Relaxed surfaces of AlGaO3 (R-3)

Miller indices refer to the conventional cell with roughly a = 4.9 Å, c = 13.2 Å. A slab's termination, or an adsorbate's site, needn't be the most stable one. Unless it was free, the lattice is the bulk crystal's, which may come from another functional.

A (0001) slab (4 Al, 4 Ga and 12 O atoms), relaxed in r2SCAN:
20
Lattice="4.8685 0 0 -2.4342 4.2162 0 0 0 22.1031" pbc="T T F"
Ga 0 0 7.6
O 3.108 0.037 7.767
O 0.912 1.506 7.767
O 3.282 2.673 7.767
Al 0 2.811 8.652
Al 2.434 1.405 8.895
O -0.784 1.52 9.892
O 1.51 2.777 9.892
O -0.725 4.135 9.892
Ga 0 0 10.77
Ga 0 2.811 11.333
O 3.359 0.034 12.211
O 0.784 1.29 12.211
O 3.16 2.892 12.211
Al 2.434 1.405 13.208
Al 0 0 13.451
O 1.586 0.138 14.337
O 3.956 1.305 14.337
O 1.76 2.774 14.337
Ga 0 2.811 14.503

A (0001) slab with OH added as an adsorbate (12 Al, 12 Ga, 1 H and 37 O atoms, net moment 1 μB), relaxed in r2SCAN with the first 30 atoms held:
62
Lattice="0 8.4325 0 -7.3027 4.2162 0 0 0 22.1031" pbc="T T F"
Ga 0 0 6.35
Ga -2.434 4.216 6.35
Ga -4.868 8.432 6.35
O -1.586 2.673 6.517
O -4.195 4.253 6.517
O -6.391 5.722 6.517
O -1.522 5.722 6.517
O -4.02 6.889 6.517
O -6.629 8.469 6.517
O -1.76 8.469 6.517
O -3.956 9.938 6.517
O -6.455 11.106 6.517
Al -4.868 2.811 7.402
Al 0 2.811 7.402
Al -2.434 7.027 7.402
Al -2.434 1.405 7.645
Al -4.868 5.622 7.645
Al 0 5.622 7.645
O -0.784 1.52 8.642
O -3.359 2.777 8.642
O -5.594 4.135 8.642
O -0.725 4.135 8.642
O -3.219 5.737 8.642
O -5.793 6.993 8.642
O -0.925 6.993 8.642
O -3.16 8.351 8.642
O -5.653 9.953 8.642
Ga 0 0 9.52
Ga -2.434 4.216 9.52
Ga -4.868 8.432 9.52
Ga -4.879 2.827 10.085
Ga -0.032 2.801 10.111
Ga -2.428 7.043 10.084
O -1.744 2.926 10.934
O -6.518 5.495 10.912
O -4.149 7.142 10.944
O -3.956 4.274 10.954
O -1.656 5.536 10.978
O -6.39 8.464 10.988
O -1.52 8.486 10.966
O -4.088 9.746 10.96
O -6.58 11.33 10.981
Al -4.887 5.636 11.881
Al -2.419 1.455 11.973
Al -0.027 5.637 12.026
Al -0.02 0.064 12.212
Al -2.439 4.252 12.21
Al -4.848 8.514 12.187
O -5.716 7.055 12.887
O -0.916 1.385 13.042
O -3.135 2.816 13.088
O -5.729 4.422 13.088
O -0.875 4.372 13.089
O -3.4 5.588 13.067
O -0.674 7.041 13.115
O -3.301 8.595 13.103
O -5.78 9.776 13.098
Ga -4.895 2.87 13.265
Ga -2.433 7.06 13.264
Ga -0.126 2.86 13.765
O -6.959 7.078 15.503
H -6.789 6.185 15.817

A (0001) slab (12 Al, 12 Ga and 36 O atoms), relaxed in r2SCAN with the first 30 atoms held:
60
Lattice="0 8.4325 0 -7.3027 4.2162 0 0 0 22.1031" pbc="T T F"
Ga 0 0 6.35
Ga -2.434 4.216 6.35
Ga -4.868 8.432 6.35
O -1.586 2.673 6.517
O -4.195 4.253 6.517
O -6.391 5.722 6.517
O -1.522 5.722 6.517
O -4.02 6.889 6.517
O -6.629 8.469 6.517
O -1.76 8.469 6.517
O -3.956 9.938 6.517
O -6.455 11.106 6.517
Al -4.868 2.811 7.402
Al 0 2.811 7.402
Al -2.434 7.027 7.402
Al -2.434 1.405 7.645
Al -4.868 5.622 7.645
Al 0 5.622 7.645
O -0.784 1.52 8.642
O -3.359 2.777 8.642
O -5.594 4.135 8.642
O -0.725 4.135 8.642
O -3.219 5.737 8.642
O -5.793 6.993 8.642
O -0.925 6.993 8.642
O -3.16 8.351 8.642
O -5.653 9.953 8.642
Ga 0 0 9.52
Ga -2.434 4.216 9.52
Ga -4.868 8.432 9.52
Ga -4.869 2.811 10.082
Ga -0.001 2.811 10.083
Ga -2.435 7.027 10.083
O -1.709 2.892 10.962
O -3.945 4.251 10.962
O -6.519 5.508 10.961
O -1.651 5.507 10.961
O -4.144 7.109 10.962
O -6.38 8.467 10.962
O -1.511 8.467 10.962
O -4.085 9.723 10.961
O -6.579 11.325 10.962
Al -4.869 5.623 11.96
Al -0.002 5.623 11.959
Al -2.436 9.837 11.96
Al -0.001 0 12.201
Al -2.436 4.217 12.201
Al -4.869 8.433 12.201
O -0.913 1.305 13.087
O -3.109 2.774 13.088
O -5.718 4.355 13.087
O -0.85 4.356 13.087
O -3.348 5.522 13.087
O -5.543 6.991 13.087
O -0.675 6.991 13.087
O -3.284 8.571 13.088
O -5.782 9.738 13.087
Ga -0.002 2.813 13.246
Ga -4.87 2.811 13.253
Ga -2.435 7.028 13.253

A (0001) slab (12 Al, 12 Ga and 36 O atoms), relaxed in HSE06+D4 with the first 30 atoms held:
60
Lattice="0 8.4325 0 -7.3027 4.2162 0 0 0 22.1031" pbc="T T F"
Ga 0 0 6.35
Ga -2.434 4.216 6.35
Ga -4.868 8.432 6.35
O -1.586 2.673 6.517
O -4.195 4.253 6.517
O -6.391 5.722 6.517
O -1.522 5.722 6.517
O -4.02 6.889 6.517
O -6.629 8.469 6.517
O -1.76 8.469 6.517
O -3.956 9.938 6.517
O -6.455 11.106 6.517
Al -4.868 2.811 7.402
Al 0 2.811 7.402
Al -2.434 7.027 7.402
Al -2.434 1.405 7.645
Al -4.868 5.622 7.645
Al 0 5.622 7.645
O -0.784 1.52 8.642
O -3.359 2.777 8.642
O -5.594 4.135 8.642
O -0.725 4.135 8.642
O -3.219 5.737 8.642
O -5.793 6.993 8.642
O -0.925 6.993 8.642
O -3.16 8.351 8.642
O -5.653 9.953 8.642
Ga 0 0 9.52
Ga -2.434 4.216 9.52
Ga -4.868 8.432 9.52
Ga -4.868 2.811 10.059
Ga 0 2.811 10.059
Ga -2.434 7.027 10.059
O -1.706 2.893 10.937
O -3.944 4.247 10.937
O -6.521 5.508 10.937
O -1.653 5.508 10.937
O -4.14 7.109 10.937
O -6.378 8.463 10.937
O -1.51 8.463 10.937
O -4.087 9.725 10.937
O -6.575 11.326 10.937
Al -2.434 1.405 11.925
Al -4.868 5.622 11.925
Al 0 5.622 11.925
Al 0 0 12.173
Al -2.434 4.216 12.173
Al -4.868 8.432 12.173
O -0.913 1.306 13.047
O -3.109 2.773 13.047
O -5.715 4.354 13.047
O -0.847 4.354 13.047
O -3.347 5.522 13.047
O -5.543 6.989 13.047
O -0.675 6.989 13.047
O -3.281 8.57 13.047
O -5.781 9.738 13.047
Ga -4.868 2.811 13.193
Ga 0 2.811 13.193
Ga -2.434 7.027 13.193

A (0001) slab with OH added as an adsorbate (12 Al, 12 Ga, 1 H and 37 O atoms, net moment 1 μB), relaxed in HSE06+D4 with the first 30 atoms held:
62
Lattice="0 8.4325 0 -7.3027 4.2162 0 0 0 22.1031" pbc="T T F"
Ga 0 0 6.35
Ga -2.434 4.216 6.35
Ga -4.868 8.432 6.35
O -1.586 2.673 6.517
O -4.195 4.253 6.517
O -6.391 5.722 6.517
O -1.522 5.722 6.517
O -4.02 6.889 6.517
O -6.629 8.469 6.517
O -1.76 8.469 6.517
O -3.956 9.938 6.517
O -6.455 11.106 6.517
Al -4.868 2.811 7.402
Al 0 2.811 7.402
Al -2.434 7.027 7.402
Al -2.434 1.405 7.645
Al -4.868 5.622 7.645
Al 0 5.622 7.645
O -0.784 1.52 8.642
O -3.359 2.777 8.642
O -5.594 4.135 8.642
O -0.725 4.135 8.642
O -3.219 5.737 8.642
O -5.793 6.993 8.642
O -0.925 6.993 8.642
O -3.16 8.351 8.642
O -5.653 9.953 8.642
Ga 0 0 9.52
Ga -2.434 4.216 9.52
Ga -4.868 8.432 9.52
Ga -4.882 2.825 10.059
Ga -0.031 2.805 10.096
Ga -2.426 7.044 10.061
O -1.743 2.93 10.911
O -3.954 4.268 10.925
O -6.517 5.5 10.891
O -4.147 7.143 10.926
O -1.52 8.485 10.944
O -4.086 9.75 10.934
O -1.657 5.54 10.955
O -6.379 8.446 10.99
O -6.577 11.333 10.957
Al -4.882 5.626 11.827
Al -2.419 1.458 11.936
Al -0.022 5.637 11.994
Al -0.018 0.07 12.185
Al -2.44 4.257 12.18
Al -4.844 8.532 12.153
O -5.739 7.065 12.861
O -0.921 1.387 13.002
O -3.135 2.82 13.05
O -5.725 4.432 13.045
O -3.41 5.598 13.02
O -0.879 4.378 13.052
O -0.672 7.043 13.075
O -3.304 8.595 13.064
O -5.775 9.787 13.062
Ga -4.894 2.88 13.218
Ga -2.43 7.062 13.2
Ga -0.197 2.863 13.778
O -7.101 7.088 15.511
H -7.006 6.206 15.871
